Relaxed surfaces of BiNb5Na6F36 (P1)

Miller indices refer to the conventional cell with roughly a = 9.3 Å, b = 9.3 Å, c = 9.9 Å, alpha = 99.0°, beta = 71.7°, gamma = 120.0°. A slab's termination, or an adsorbate's site, needn't be the most stable one. Unless it was free, the lattice is the bulk crystal's, which may come from another functional.

A (001) slab (2 Bi, 72 F, 12 Na and 10 Nb atoms), relaxed in r2SCAN+rVV10 with the first 42 atoms held:
96
Lattice="9.2894 0 0 4.6431 8.0426 0 0 0 31.2624" pbc="T T F"
F 3.097 1.538 12.136
F 6.402 1.903 12.143
F 9.076 1.902 12.143
F 7.74 4.219 12.146
F 6.405 7.271 12.135
F 9.074 7.271 12.137
F 10.99 4.544 12.157
F 4.497 4.552 12.156
F 12.381 6.968 12.155
Nb 7.74 2.673 13.406
Nb 7.739 8.041 13.402
Bi 3.097 5.355 13.472
F 1.708 0.804 14.334
F 4.488 0.796 14.334
F 7.734 1.069 14.34
F 6.354 3.48 14.341
F 9.132 3.468 14.341
F 7.735 6.433 14.33
F 3.103 3.618 14.45
F 4.599 6.233 14.445
F 10.876 6.218 14.447
F 6.194 1.596 16.829
F 2.939 1.864 16.849
F 9.446 1.868 16.841
F 4.797 4.537 16.836
F 7.585 4.551 16.813
F 6.191 6.962 16.824
F 9.443 7.232 16.837
F 10.832 4.285 16.862
F 12.237 7.23 16.85
Nb 6.194 5.351 17.745
Nb 1.547 2.669 17.774
Nb 10.836 8.035 17.763
F 4.857 0.765 19.025
F 7.525 0.768 19.028
F 1.546 1.127 19.038
F 2.882 3.438 19.041
F 9.5 3.434 19.042
F 6.204 3.811 19.011
F 4.859 6.12 19.011
F 7.529 6.123 19.007
F 10.834 6.492 19.027
F 3.094 1.588 7.519
F 6.362 1.88 7.536
F 9.124 1.881 7.539
F 7.741 4.272 7.538
F 6.36 7.234 7.521
F 9.123 7.24 7.52
F 4.475 4.56 7.551
F 11.003 4.56 7.552
F 12.384 6.953 7.556
Nb 7.74 8.036 8.449
Nb 7.741 2.677 8.469
Nb 3.095 5.357 8.482
F 1.76 0.762 9.695
F 4.432 0.768 9.694
F 7.741 1.133 9.713
F 6.403 3.449 9.713
F 9.078 3.45 9.715
F 3.095 3.814 9.729
F 4.431 6.126 9.73
F 11.048 6.126 9.731
F 7.744 6.495 9.697
Na 0.012 0.004 10.925
Na 6.178 0.006 10.922
Na 1.544 2.655 10.922
Na 4.647 2.66 10.925
Na 6.211 5.365 10.924
Na 9.274 5.363 10.931
Na 4.663 2.679 20.236
Na 7.727 2.677 20.246
Na 3.107 5.361 20.234
Na 9.276 5.361 20.235
Na 4.638 8.015 20.235
Na 7.743 8.018 20.235
F 4.859 4.584 21.441
F 7.526 4.586 21.444
F 6.192 6.893 21.441
F 12.17 7.261 21.449
F 6.191 1.532 21.454
F 2.936 1.872 21.472
F 9.455 1.867 21.474
F 10.837 4.269 21.472
F 9.499 7.261 21.45
Nb 6.19 5.355 22.699
Nb 10.835 8.03 22.703
Bi 1.55 2.67 22.764
F 4.811 0.784 23.631
F 7.573 0.784 23.63
F 6.19 3.757 23.62
F 4.805 6.153 23.617
F 7.572 6.154 23.623
F 10.835 6.434 23.628
F 1.552 0.961 23.738
F 3.03 3.527 23.737
F 9.357 3.524 23.736

A (001) slab (3 Bi, 108 F, 18 Na and 15 Nb atoms), relaxed in r2SCAN+rVV10 with the first 48 atoms held:
144
Lattice="9.2894 0 0 4.6431 8.0426 0 0 0 40.665" pbc="T T F"
F 6.194 1.596 16.829
F 2.939 1.864 16.849
F 9.446 1.868 16.841
F 4.797 4.537 16.836
F 7.585 4.551 16.813
F 6.191 6.962 16.824
F 9.443 7.232 16.837
F 10.832 4.285 16.862
F 12.237 7.23 16.85
Nb 6.194 5.351 17.745
Nb 1.547 2.669 17.774
Nb 10.836 8.035 17.763
F 4.857 0.765 19.025
F 7.525 0.768 19.028
F 1.546 1.127 19.038
F 2.882 3.438 19.041
F 9.5 3.434 19.042
F 6.204 3.811 19.011
F 4.859 6.12 19.011
F 7.529 6.123 19.007
F 10.834 6.492 19.027
Na 4.664 2.681 20.273
Na 7.727 2.678 20.284
Na 3.108 5.361 20.273
Na 9.273 5.361 20.272
Na 4.639 8.013 20.271
Na 7.742 8.017 20.274
F 6.193 1.533 21.549
F 4.858 4.585 21.538
F 7.527 4.585 21.54
F 6.192 6.895 21.538
F 9.498 7.26 21.546
F 12.171 7.259 21.545
F 2.949 1.866 21.559
F 9.443 1.858 21.56
F 10.834 4.283 21.557
Nb 6.192 5.355 22.805
Nb 10.835 8.03 22.808
Bi 1.549 2.67 22.874
F 4.806 0.795 23.743
F 7.585 0.782 23.744
F 6.187 3.748 23.733
F 4.803 6.161 23.737
F 7.584 6.153 23.737
F 10.829 6.426 23.743
F 3.051 3.548 23.848
F 9.329 3.532 23.85
F 1.556 0.933 23.852
F 3.093 1.586 7.702
F 6.357 1.875 7.722
F 9.12 1.876 7.721
F 7.739 4.268 7.721
F 4.477 4.554 7.736
F 11.003 4.555 7.735
F 12.385 6.948 7.736
F 6.355 7.234 7.704
F 9.119 7.235 7.703
Nb 7.737 8.033 8.632
Nb 7.739 2.673 8.652
Nb 3.094 5.352 8.664
F 1.758 0.761 9.878
F 4.429 0.763 9.877
F 7.74 1.129 9.896
F 6.403 3.444 9.897
F 9.076 3.444 9.896
F 3.094 3.811 9.912
F 4.429 6.122 9.913
F 11.048 6.123 9.912
F 7.739 6.491 9.879
Na 0.011 0.001 11.109
Na 6.176 0.003 11.106
Na 1.543 2.653 11.107
Na 4.646 2.655 11.109
Na 6.207 5.36 11.111
Na 9.271 5.359 11.11
F 3.094 1.527 12.316
F 6.408 1.901 12.324
F 9.072 1.903 12.325
F 7.739 4.209 12.326
F 10.998 4.55 12.336
F 4.48 4.554 12.337
F 12.378 6.952 12.334
F 6.409 7.268 12.316
F 9.068 7.269 12.314
Nb 7.739 2.67 13.58
Bi 3.092 5.353 13.626
Nb 7.739 8.035 13.576
F 1.706 0.798 14.485
F 4.489 0.793 14.483
F 7.737 1.065 14.492
F 6.349 3.475 14.49
F 9.13 3.47 14.493
F 7.737 6.426 14.481
F 3.095 3.628 14.574
F 4.587 6.223 14.568
F 10.884 6.213 14.572
F 9.289 1.602 26.128
F 3.251 1.86 26.104
F 6.032 1.865 26.077
F 4.654 4.276 26.089
F 10.687 4.547 26.115
F 7.897 4.558 26.101
F 9.297 6.954 26.091
F 6.028 7.221 26.114
F 12.541 7.237 26.106
Nb 4.649 2.669 27.001
Nb 9.29 5.354 27.017
Nb 4.642 8.031 27.028
F 5.984 3.438 28.247
F 1.333 0.754 28.281
F 7.956 0.752 28.283
F 4.656 1.131 28.252
F 3.317 3.441 28.25
F 9.287 3.813 28.265
F 7.956 6.127 28.262
F 10.621 6.128 28.266
F 4.64 6.492 28.279
Na 1.561 2.68 29.47
Na 7.731 2.678 29.477
Na 3.092 5.336 29.476
Na 6.196 5.337 29.47
Na 7.758 8.041 29.476
Na 10.824 8.038 29.485
F 9.293 1.587 30.711
F 3.314 1.905 30.681
F 5.979 1.904 30.685
F 4.647 4.212 30.681
F 7.952 4.581 30.689
F 10.622 4.58 30.688
F 9.287 6.892 30.693
F 6.033 7.231 30.711
F 12.551 7.23 30.715
Nb 4.645 2.675 31.939
Nb 9.288 5.349 31.942
Bi 4.649 8.031 32.004
F 4.643 1.077 32.861
F 3.26 3.475 32.857
F 6.027 3.473 32.862
F 9.288 3.752 32.866
F 7.907 6.146 32.871
F 10.671 6.145 32.868
F 1.487 0.844 32.976
F 7.815 0.843 32.978
F 4.65 6.322 32.979
